Relaxed structures: V3Ru2

In V3Ru2, every Ru atom was replaced by Fe, Co or Ir. Each began in the structure of V3Ru2, and the atoms and the lattice relaxed within its symmetry.

V3Ru2 (P4/mmm), relaxed in PBEsol (Quantum ESPRESSO):
{"group": "P4/mmm", "cell": {"a": 2.954, "c": 14.903}, "sites": [["Ru", "2h", 0.5, 0.5, 0.0994], ["Ru", "2h", 0.5, 0.5, 0.3008], ["V", "1a", 0, 0, 0], ["V", "1d", 0.5, 0.5, 0.5], ["V", "2g", 0, 0, 0.2019], ["V", "2g", 0, 0, 0.4046]]}

V3Co2 (P4/mmm), held on the lattice of V3Ru2, spin-polarized, relaxed in PBEsol (Quantum ESPRESSO):
{"group": "P4/mmm", "cell": {"a": 2.954, "c": 14.903}, "sites": [["Co", "2h", 0.5, 0.5, 0.098], ["Co", "2h", 0.5, 0.5, 0.298], ["V", "1a", 0, 0, 0], ["V", "1d", 0.5, 0.5, 0.5], ["V", "2g", 0, 0, 0.1979], ["V", "2g", 0, 0, 0.3985]]}
